Relaxed surfaces of Nd4Si4O5N6 (P213)

Miller indices refer to the conventional cell with roughly a = 10.2 Å. A slab's termination, or an adsorbate's site, needn't be the most stable one. Unless it was free, the lattice is the bulk crystal's, which may come from another functional.

A (221) slab (96 N, 64 Nd, 80 O and 64 Si atoms), relaxed in r2SCAN with the first 120 atoms held:
304
Lattice="14.3886 0 0 7.1943 21.5829 0 0 0 29.0691" pbc="T T F"
O 9.988 0.815 11.991
N 17.151 16.606 12.016
O 8.391 13.947 12.148
N 12.893 19.25 12.073
Nd 15.479 5.406 12.16
O 7.194 7.011 12.203
N 6.226 12.122 12.166
N 15.698 18.94 12.161
N 2.288 2.707 12.291
Si 11.945 5.565 12.274
O 13.072 14.066 12.316
Si 14.389 19.999 12.338
O 10.911 21.258 12.313
Si 6.702 3.481 12.449
O 4.913 8.606 12.498
Nd 7.249 9.364 12.461
Si 11.284 19.642 12.524
N 5.093 2.893 12.554
O 9.594 8.407 12.554
N 13.234 0.818 12.825
Si 3.597 3.642 12.818
Nd 10.737 14.632 12.822
N 7.73 2.171 12.875
Nd 10.791 10.675 12.933
Nd 11.574 2.533 12.973
O 14.937 7.56 12.98
Si 7.545 12.803 13.027
O 17.302 11.404 13.069
Si 16.282 17.624 13.095
Nd 18.822 13.329 13.191
N 19.683 17.468 13.235
Nd 5.267 6.242 13.344
Nd 7.194 15.948 13.278
Nd 9.067 6.152 13.369
Nd 16.903 8.871 13.443
N 9.421 16.924 13.389
Nd 1.724 0.715 13.487
N 8.565 11.503 13.459
N 15.251 13.222 13.528
Nd 5.525 0.769 13.564
O 7.075 4.606 13.629
O 15.072 16.601 13.631
O 7.436 20.223 13.641
O 12.791 9.21 13.69
Si 13.545 13.296 13.723
N 19.119 20.094 13.793
N 11.946 5.816 13.95
N 12.691 11.83 13.922
O 14.389 20.464 13.983
Nd 16.895 20.957 13.959
Si 20.429 21.153 13.97
Si 16.092 11.863 14.128
N 11.118 19.196 14.164
N 15.224 10.393 14.328
N 6.867 13.757 14.285
Si 18.829 18.484 14.311
N 3.411 4.202 14.406
N 17.124 18.304 14.416
Si 13.529 10.457 14.526
Si 10.44 17.663 14.543
O 15.192 5.29 14.596
O 10.243 1.565 14.675
Nd 13.552 18.174 14.746
N 3.062 6.9 14.761
N 7.38 9.442 14.847
N 11.76 16.592 14.784
O 3.597 0.65 14.934
Nd 13.606 7.243 14.912
Si 8.405 10.808 15.023
Nd 8.277 2.876 15.139
Si 2.386 5.375 15.128
N 13.255 14.223 15.138
O 12.389 3.295 15.16
O 17.986 14.63 15.223
Si 11.651 4.79 15.293
O 10.55 14.227 15.337
N 9.956 4.616 15.407
O 9.988 10.407 15.383
O 1.197 1.956 15.539
N 5.699 7.26 15.464
N 13.42 0.131 15.558
N 8.504 6.949 15.552
Nd 15.479 14.998 15.552
O 7.194 16.604 15.595
O 5.878 2.076 15.708
Si 7.194 8.009 15.73
O 3.716 9.268 15.705
N 16.676 12.299 15.682
Si 11.945 15.158 15.666
Si 6.702 13.074 15.841
Si 4.09 7.652 15.916
N 5.093 12.485 15.945
O 9.594 18 15.945
O 19.302 18.199 15.889
Nd 7.249 18.957 15.852
Nd 3.543 2.642 16.213
N 13.234 10.41 16.216
Si 17.986 13.235 16.21
N 7.73 11.764 16.266
Nd 10.791 20.267 16.324
Si 0.351 0.812 16.418
Nd 11.574 12.125 16.365
O 14.937 17.153 16.371
Si 9.088 5.634 16.486
O 17.302 20.997 16.461
Nd 11.628 1.338 16.582
N 12.489 5.478 16.627
Nd 14.389 3.958 16.669
Nd 19.655 15.835 16.735
N 2.227 4.933 16.781
Nd 9.067 15.744 16.761
Nd 16.903 18.463 16.835
N 8.056 1.231 16.919
Nd 16.113 10.307 16.879
N 8.565 21.096 16.851
O 7.878 4.611 17.022
O 14.63 8.232 17.033
Nd 5.525 10.361 16.956
O 7.075 14.198 17.021
O 12.791 18.803 17.081
Si 18.297 20.208 7.75
O 2.832 4.104 8.045
N 10.081 9.491 7.998
N 19.435 19.008 8.033
O 7.612 8.157 8.108
N 14.446 12.035 8.25
Nd 21.035 20.797 8.335
O 10.763 2.946 8.36
Nd 15.48 5.205 8.385
Nd 6.157 9.905 8.454
O 17.161 12.906 8.507
Si 15.591 13.153 8.464
N 5.858 16.199 8.549
O 5.25 5.636 8.605
N 2.737 7.087 8.603
Si 9.119 8.379 8.629
O 17.592 16.971 8.632
O 10.645 17.222 8.595
N 6.355 2.385 8.678
O 17.007 20.341 8.714
N 12.866 9.722 8.846
O 8.378 4.512 8.862
Si 4.305 6.857 8.917
N 15.716 9.556 8.941
Nd 8.042 16.872 8.864
Si 19.133 17.452 8.863
Si 14.341 10.491 8.954
O 10.917 11.766 9.049
N 9.317 14.891 9.049
O 14.324 19.283 8.966
O 13.04 4.657 9.095
Si 11.234 10.135 9.063
N 12.262 14.968 9.099
Nd 13.95 21.547 9.126
N 6.269 12.565 9.238
O 11.886 20.627 9.204
Nd 10.68 4.84 9.34
N 15.104 14.51 9.295
Si 13.778 15.487 9.334
O 7.96 19.45 9.297
Nd 19.066 14.308 9.428
Si 10.736 15.77 9.373
Nd 10.717 1.155 9.473
Si 7.578 3.232 9.539
Nd 4.448 3.493 9.462
Si 16.244 8.136 9.646
O 2.968 1.736 9.824
N 5.215 7.995 9.761
Nd 16.163 18.339 9.844
Nd 12.363 18.426 9.805
Nd 7.19 6.291 9.922
N 9.42 7.362 9.931
Nd 8.961 12.845 9.916
N 8.558 1.937 10.099
Nd 9.885 20.942 10.085
N 15.218 3.643 10.186
O 15.092 7.042 10.191
Nd 12.643 12.705 10.192
O 14.204 16.775 10.167
O 7.39 10.438 10.329
O 20.054 21.142 10.349
Si 13.509 3.739 10.369
N 4.735 10.533 10.407
N 12.669 2.232 10.544
Nd 16.814 11.299 10.584
Si 6.091 11.596 10.592
N 19.274 17.813 10.564
Si 1.713 2.283 10.728
O 14.317 11.003 10.687
N 11.082 9.623 10.754
N 0.802 0.8 10.854
N 6.866 4.122 10.886
Si 4.395 8.938 10.948
N 17.108 8.725 11.047
Si 10.462 8.076 11.134
N 10.681 16.2 11.06
Si 13.523 0.893 11.159
Nd 13.534 8.614 11.248
O 8.016 17.243 11.207
O 17.443 13.531 11.258
N 11.756 7.013 11.42
N 10.194 18.933 11.424
Nd 6.503 19.17 11.546
N 14.545 21.451 11.464
Si 8.401 1.218 11.63
O 10.749 12.643 11.603
Nd 15.603 14.869 11.736
Si 9.621 17.363 11.729
O 5.196 15.258 11.756
O 10.54 4.645 11.915
N 13.248 4.57 11.866
O 3.591 5.079 11.887
Si 18.856 16.766 11.864
Si 6.351 1.311 17.092
N 11.914 8.075 17.24
Nd 9.729 8.917 17.161
N 12.017 15.457 17.345
N 12.681 21.45 17.342
O 7.198 8.461 17.414
Si 13.218 9.162 17.357
N 3.933 7.201 17.559
Si 16.135 21.493 17.595
N 13.99 1.76 17.736
Si 11.629 6.46 17.757
N 17.879 13.932 17.773
N 9.913 6.252 17.881
N 15.209 20.043 17.899
Si 3.199 5.708 17.962
Nd 6.317 6.092 18.049
O 15.231 14.838 17.972
Si 13.483 20.067 17.974
O 10.269 10.98 18.134
O 10.965 2.695 18.213
O 2.768 1.904 18.263
N 4.465 4.568 18.321
O 3.701 10.236 18.348
Nd 13.859 16.727 18.254
N 7.334 19.015 18.257
Si 8.332 20.439 18.43
N 5.976 2.209 18.548
N 17.178 16.65 18.525
Nd 8.372 12.498 18.608
O 12.368 12.933 18.557
O 18.2 19.144 18.577
N 9.97 14.28 18.744
Si 11.664 14.439 18.667
Si 16.778 14.971 18.695
Nd 8.324 2.939 18.826
O 14.484 4.773 18.843
O 15.651 11.457 18.946
N 19.874 16.945 18.874
O 9.901 20.039 18.916
N 13.444 9.621 18.956
N 8.403 16.563 19.003
N 9.538 0.499 19.152
Nd 14.551 7.147 19.156
Si 7.011 17.56 19.184
Si 4.94 3.299 19.303
O 6.03 11.605 19.316
Si 13.927 1.177 19.395
O 2.39 6.083 19.366
O 12.092 6.146 19.353
Si 18.367 17.579 19.397
Nd 4.175 0.53 19.459
Nd 17.874 12.368 19.527
Si 10.728 1.672 19.619
Nd 12.585 3.778 19.599
Nd 1.977 3.453 19.697
O 7.689 4.995 19.662
Nd 3.519 8.345 19.696
N 12.911 20.081 19.661
N 7.612 21.356 19.657
N 12.253 0.926 19.833
Si 14.77 10.306 19.911
Si 8.967 15.158 19.9
Nd 11.844 10.91 20.017
Nd 14.448 13.389 20.005
N 12.53 15.187 20.017
Nd 19.96 19.977 20.017
N 15.774 8.934 20.161
N 16.625 14.143 20.167
Nd 16.34 19.635 20.187
Nd 9.635 5.644 20.296
O 5.56 6.842 20.27
O 7.877 14.046 20.263
O 14.519 18.008 20.342
O 14.409 2.449 20.366
Si 6.605 10.577 20.373
N 10.202 3.186 20.47
N 8.253 10.608 20.513
Nd 9.403 18.283 20.474
Si 13.09 18.699 20.514
N 4.111 2.703 20.59
O 7.136 18.253 20.727
Si 6.489 7.928 20.902
O 10.547 9.07 20.9
Si 8.993 9.175 20.926
Si 11.543 16.187 20.9
N 18.09 18.407 20.878
N 5.653 9.382 20.988
N 13.914 11.346 20.955
N 8.125 7.763 21.137
N 9.931 15.96 21.095
N 11.867 17.821 21.188

A (302) slab (96 N, 64 Nd, 80 O and 64 Si atoms), relaxed in r2SCAN with the first 120 atoms held:
304
Lattice="10.1743 0 0 0 36.6839 0 0 0 26.8331" pbc="T T F"
Si 6.54 17.583 11.341
O 4.042 6.785 11.403
Si 8.447 12.272 11.526
N 8.596 28.973 11.521
Nd 6.865 30.684 11.512
O 2.715 31.793 11.537
N 1.579 35.116 11.478
N 7.389 10.951 11.601
N 0.359 21.356 11.647
O 8.961 23.645 11.578
Si 4.131 15.909 11.66
N 2.785 16.971 11.742
Si 8.721 27.279 11.691
Nd 7.003 35.54 11.654
Si 5.347 2.143 11.815
O 2.181 11.466 11.809
Nd 9.365 15.258 11.782
Nd 3.171 29.299 11.845
O 6.301 33.194 11.829
O 2.907 20.734 11.874
O 5.475 28.757 11.898
Si 4.828 8.137 11.995
Si 9.915 29.958 12.016
O 0.388 9.338 12.113
O 7.994 17.361 12.137
O 1.214 4.901 12.182
Nd 8.258 8.796 12.166
Nd 4.277 22.836 12.229
O 7.268 26.629 12.202
Si 0.26 35.951 12.196
Si 3.634 10.816 12.32
N 7.872 21.124 12.269
Nd 1.916 2.555 12.358
O 3.873 14.449 12.433
N 5.447 16.739 12.364
Si 9.218 22.186 12.352
N 2.302 27.144 12.41
N 6.666 2.979 12.534
O 7.802 6.302 12.474
Nd 1.778 7.41 12.499
N 3.508 9.122 12.49
Si 3.359 25.823 12.485
O 9.129 31.31 12.608
N 0.933 18.877 12.697
Si 1.453 20.512 12.67
N 4.266 1.309 12.84
O 2.373 24.454 12.758
Nd 0.81 32.904 12.827
O 9.786 2.714 12.878
N 9.815 26.659 12.863
N 9.241 12.565 12.993
Si 1.728 17.41 12.991
Nd 4.354 19.12 13.027
N 9.505 34.772 13.028
Nd 5.82 12.964 13.091
Nd 3.309 35.766 13.061
O 1.045 0.334 13.217
N 0.822 29.333 13.18
N 5.757 7.823 13.404
N 0.67 16.162 13.429
Si 0.956 27.628 13.358
Si 6.043 33.041 13.475
O 6.132 23.651 13.616
Nd 0.733 11.022 13.742
N 5.909 31.337 13.653
Nd 9.441 4.865 13.806
Si 6.815 6.575 13.843
N 4.154 11.421 13.84
Nd 8.396 24.903 13.772
N 4.418 25.897 13.805
O 4.699 21.271 13.955
N 9.353 22.677 13.993
Nd 5.897 27.765 14.006
N 4.728 34.01 13.97
N 6.02 5.109 14.136
O 7.46 36.216 14.075
Si 6.54 3.474 14.163
O 4.042 29.36 14.225
N 8.596 14.864 14.343
Nd 6.865 16.575 14.334
N 1.579 21.007 14.3
Si 8.447 34.847 14.348
O 8.961 9.536 14.4
O 2.715 17.684 14.359
N 7.389 33.526 14.423
Si 4.131 1.8 14.481
N 0.359 7.247 14.469
Si 8.721 13.17 14.513
Nd 7.003 21.431 14.476
Nd 9.365 1.149 14.604
N 2.785 2.861 14.564
Si 5.347 24.718 14.637
O 2.181 34.041 14.631
O 2.907 6.624 14.696
O 5.475 14.647 14.72
Nd 3.171 15.189 14.667
O 6.301 19.085 14.651
Si 9.915 15.848 14.838
Si 4.828 30.712 14.817
O 0.388 31.913 14.935
O 7.994 3.252 14.959
O 7.268 12.52 15.024
Si 0.26 21.842 15.018
O 1.214 27.476 15.004
Nd 8.258 31.371 14.988
N 7.872 7.015 15.091
Nd 4.277 8.727 15.051
Si 3.634 33.391 15.142
N 5.447 2.63 15.186
Si 9.218 8.076 15.174
N 2.302 13.035 15.232
Nd 1.916 25.129 15.179
O 3.873 0.34 15.255
Si 3.359 11.713 15.307
O 7.802 28.876 15.296
Nd 1.778 29.985 15.321
N 3.508 31.696 15.312
O 9.129 17.201 15.43
N 6.666 25.553 15.355
Si 1.453 6.403 15.492
N 5.411 35.827 7.739
O 6.29 15.285 7.972
N 5.981 22.869 8.068
Si 6.061 24.508 8.091
N 3.317 2.298 8.168
Nd 0.976 2.61 8.228
O 5.021 7.158 8.245
Nd 8.405 16.243 8.205
N 9.138 14.197 8.331
N 4.242 17.413 8.257
N 7.697 24.952 8.288
Si 6.816 31.546 8.32
Si 6.589 34.938 8.347
N 8.794 6.581 8.539
O 1.096 8.331 8.453
O 4.805 12.923 8.534
N 4.87 25.555 8.47
N 6.624 33.249 8.52
Nd 6.814 8.335 8.632
O 7.499 27.752 8.551
Nd 9.209 33.481 8.583
Nd 5.509 19.163 8.728
O 4.055 20.905 8.693
O 9.312 1.268 8.808
N 1.457 12.376 8.752
Nd 6.909 13.053 8.85
Si 5.303 16.218 8.915
Si 8.227 26.365 8.891
N 2.838 31.29 8.906
N 0.353 35.416 8.883
Nd 3.041 6.934 9.029
O 6.515 10.608 9.035
Si 4.072 30.243 9.063
Nd 4.18 0.192 9.209
Si 10.027 7.594 9.248
Si 4.831 22.267 9.209
O 0.253 23.033 9.235
O 2.167 25.574 9.237
Nd 9.38 29.211 9.156
O 2.944 34.679 9.17
Si 8.619 5.166 9.345
Si 0.171 13.401 9.261
N 5.59 30.835 9.343
O 8.201 31.183 9.304
N 7.926 35.423 9.255
Nd 8.231 22.742 9.41
N 2.363 4.647 9.512
Nd 2.068 16.938 9.497
O 1.183 19.149 9.488
Si 3.624 24.954 9.526
Si 9.326 36.45 9.471
Si 3.264 3.156 9.622
Nd 1.819 21.353 9.611
O 3.846 28.743 9.554
N 6.64 17.107 9.71
O 7.806 20.371 9.653
O 7.231 4.529 9.779
O 9.067 8.806 9.824
N 3.536 23.248 9.758
N 9.852 4.151 9.873
O 9.768 16.882 9.933
Si 1.478 34.604 9.859
Nd 0.806 10.439 9.978
N 4.267 15.443 10.029
N 0.816 32.97 9.977
Nd 4.496 33.3 10.048
Nd 3.289 13.177 10.075
N 9.295 26.643 10.122
O 1.953 2.063 10.198
N 9.456 12.217 10.19
O 0.962 14.533 10.242
Nd 5.589 27.197 10.185
Si 1.724 31.558 10.167
N 0.738 6.739 10.432
Si 1.012 5.079 10.518
Si 6.068 10.479 10.627
N 5.807 21.956 10.604
N 0.715 30.224 10.6
O 6.166 1.076 10.81
N 5.919 8.737 10.809
Nd 0.781 24.815 10.78
N 4.392 3.243 10.89
Nd 9.496 18.986 10.872
Nd 8.441 2.344 10.95
Si 6.826 20.676 11.034
N 4.734 11.394 11.147
N 4.231 25.556 11.063
O 4.735 35.352 11.15
N 9.308 0.086 11.177
O 7.435 13.641 11.273
N 5.971 19.226 11.289
Nd 5.746 5.13 11.466
Nd 0.658 18.855 15.368
N 0.884 4.759 15.544
O 2.348 10.345 15.56
N 9.821 12.592 15.686
N 4.221 23.899 15.656
O 9.823 25.318 15.683
Si 1.739 3.31 15.8
N 9.318 35.114 15.77
N 9.479 20.742 15.943
Nd 3.354 21.642 15.883
Nd 4.409 5 15.961
N 0.831 15.249 16.024
O 1.079 22.91 16.023
Nd 5.868 35.854 16.053
N 0.719 2.03 16.229
Si 0.981 13.506 16.206
N 5.802 30.445 16.233
Si 6.1 18.907 16.315
N 5.825 17.247 16.401
O 6.049 9.453 16.591
N 4.369 11.769 16.643
O 7.04 21.922 16.635
Nd 0.502 33.473 16.648
Si 6.811 29.112 16.666
N 4.208 34.027 16.711
N 9.354 8.542 16.804
Nd 8.376 10.808 16.758
Nd 9.583 27.37 16.786
O 4.681 7.103 16.9
Nd 5.893 13.547 16.855
N 5.903 27.7 16.856
O 3.98 15.179 17.009
N 4.765 19.834 16.96
Si 6.565 26.065 16.974
N 8.623 0.737 17.075
N 1.553 6.878 17.123
O 2.144 19.457 17.054
Nd 6.906 2.632 17.222
O 2.719 3.614 17.18
Si 8.351 20.83 17.211
O 6.27 4.837 17.345
Nd 7.155 7.047 17.336
N 7.45 19.338 17.321
O 8.933 31.926 17.279
Si 8.711 35.715 17.307
Nd 3.144 1.244 17.423
Si 4.239 24.22 17.362
Si 3.532 18.82 17.488
O 3.114 29.487 17.529
N 0.503 29.834 17.49
O 5.34 0.953 17.598
Si 9.918 1.718 17.624
Si 5.258 10.585 17.572
Si 4.94 16.392 17.585
Nd 9.268 23.794 17.624
N 2.839 25.247 17.578
O 7.254 35.096 17.596
O 8.031 25.991 17.663
Nd 4.293 31.459 17.677
O 1.428 13.378 17.798
Nd 8.128 17.051 17.804
Si 9.159 30.426 17.77
Si 0.216 7.767 17.918
N 5.44 25.253 17.95
N 7.925 29.379 17.927
Si 3.14 34.305 17.942
Nd 1.822 10.933 17.983
O 4.225 22.718 18.025
O 9.142 3.08 18.14
Nd 0.422 4.823 18.105
N 6.544 11.61 18.081
Nd 1.727 15.651 18.201
Nd 4.122 27.189 18.25
O 9.892 11.063 18.299
N 3.707 17.404 18.294
N 1.537 27.42 18.313
O 2.412 32.918 18.283
O 6.183 15.654 18.38
N 9.957 35.114 18.363
N 4.051 9.789 18.502
Si 1.502 25.732 18.486
Si 1.729 29.124 18.513
N 2.61 35.718 18.545
N 9.33 6.573 18.576
Nd 3.318 7.742 18.628
O 10.108 16.828 18.588
Nd 6.063 21.376 18.605
N 8.404 21.688 18.665
Si 0.974 36.161 18.742
N 0.894 1.116 18.765
O 1.202 8.701 18.861
N 0.324 24.842 19.094

A (100) slab (48 N, 32 Nd, 40 O and 32 Si atoms), relaxed in r2SCAN with the first 92 atoms held:
152
Lattice="10.1743 0 0 0 10.1743 0 0 0 36.5945" pbc="T T F"
Si 4.131 9.915 12.119
N 5.447 0.822 12.245
Si 1.728 1.728 12.394
Nd 3.309 6.865 12.445
Nd 9.365 9.441 12.583
O 6.301 4.042 12.847
N 9.505 6.02 12.969
O 7.46 7.802 13.039
O 2.715 2.715 13.381
N 0.67 0.933 13.451
O 3.873 9.129 13.573
Nd 0.81 4.354 13.838
Nd 6.865 1.778 13.975
Si 8.447 6.815 14.026
N 4.728 5.909 14.175
Si 6.043 4.828 14.301
O 9.129 2.907 14.54
O 2.181 6.301 14.709
Si 9.915 1.453 14.797
N 7.389 5.757 14.821
N 8.596 0.359 14.932
Nd 5.82 8.258 14.944
Nd 3.171 0.81 15.021
N 9.241 7.872 15.084
O 5.475 0.388 15.366
N 5.909 3.508 15.394
Si 3.634 6.043 15.494
Si 8.721 9.218 16.013
N 0.822 1.579 16.113
O 0.388 4.699 16.142
N 4.154 7.389 16.423
Nd 8.258 4.277 16.487
N 3.508 4.728 16.575
Nd 0.733 7.003 16.563
Si 4.828 3.634 16.71
N 2.302 9.505 16.687
O 7.268 8.961 16.799
O 4.042 2.181 16.967
Si 0.956 0.26 17.206
N 9.815 9.353 17.332
Nd 1.778 3.309 17.532
Si 3.359 8.447 17.481
Nd 5.897 0.733 17.67
O 8.961 6.132 17.934
O 7.802 2.373 18.126
N 5.757 4.154 18.056
O 2.373 7.46 18.468
N 4.418 9.241 18.539
O 1.214 1.045 18.66
Nd 4.277 5.82 18.925
Si 6.815 3.359 19.113
Nd 8.396 8.396 19.063
N 0.359 4.266 19.262
Si 9.218 5.347 19.388
O 6.132 7.268 19.627
O 2.907 3.873 19.796
N 7.872 4.418 19.908
Si 5.347 8.721 19.885
Nd 9.441 1.916 20.031
N 6.666 9.815 20.019
Nd 1.916 9.365 20.108
N 6.02 2.302 20.171
N 9.353 6.666 20.481
O 9.786 9.786 20.453
Si 1.453 4.131 20.581
Si 6.54 0.956 21.1
O 4.699 5.475 21.229
N 4.266 8.596 21.2
N 0.933 2.785 21.51
Nd 7.003 5.897 21.574
Nd 4.354 3.171 21.651
N 1.579 5.447 21.662
N 2.785 0.67 21.774
Si 0.26 6.54 21.797
O 7.994 1.214 21.886
O 1.045 7.994 22.054
Si 4.131 9.915 22.294
N 5.447 0.822 22.419
Si 1.728 1.728 22.568
Nd 3.309 6.865 22.619
Nd 9.365 9.441 22.757
O 6.301 4.042 23.021
N 9.505 6.02 23.143
O 7.46 7.802 23.213
N 0.67 0.933 23.626
O 2.715 2.715 23.555
O 3.873 9.129 23.747
Nd 0.81 4.354 24.012
Nd 6.865 1.778 24.15
Si 8.447 6.815 24.2
N 4.728 5.909 24.349
Si 6.043 4.828 24.475
O 9.039 6.426 7.763
O 7.849 2.325 7.998
N 5.477 4.052 8.042
Nd 8.497 8.36 8.747
Si 6.792 3.313 8.757
Nd 4.234 5.503 8.756
Si 9.242 5.432 9.041
N 0.358 4.348 9.163
O 6.122 7.25 9.295
N 7.873 4.502 9.559
O 9.977 9.97 9.683
Nd 9.243 2.3 9.781
O 2.96 3.84 9.831
Si 5.679 8.542 10.114
Nd 1.851 9.333 10.065
N 6.846 9.673 10.094
N 6.315 2.378 10.182
N 9.319 6.77 10.298
Si 1.458 4.139 10.417
N 4.229 8.645 10.906
Si 6.645 0.958 10.993
O 4.757 5.566 11.089
Nd 7.117 5.717 11.33
N 0.928 2.805 11.38
Nd 4.466 3.173 11.423
N 1.578 5.51 11.502
N 2.736 0.599 11.589
Si 0.226 6.547 11.597
O 8.084 1.105 11.845
O 1.023 8.062 11.818
O 2.09 6.192 24.75
O 9.152 2.974 24.777
Si 9.948 1.46 24.998
N 7.438 5.686 25.005
N 8.597 0.422 25.092
N 9.247 7.892 25.214
Nd 5.709 8.26 25.171
Nd 3.057 0.63 25.264
O 5.417 0.479 25.505
Si 3.529 6.045 25.602
N 5.945 3.558 25.689
Si 8.716 9.226 26.178
N 0.855 1.683 26.297
N 3.859 7.465 26.412
Si 4.495 3.455 26.48
Nd 8.323 4.246 26.529
N 3.328 4.586 26.5
Nd 0.932 7.388 26.813
O 7.214 8.927 26.764
O 0.198 4.883 26.912
N 2.302 9.589 27.035
O 4.053 2.163 27.299
N 9.816 9.435 27.431
Si 0.933 0.345 27.553
Nd 5.94 0.416 27.839
Nd 1.677 3.273 27.847
Si 3.382 8.4 27.837
O 2.325 7.412 28.596
N 4.697 9.139 28.553
O 1.135 1.339 28.832
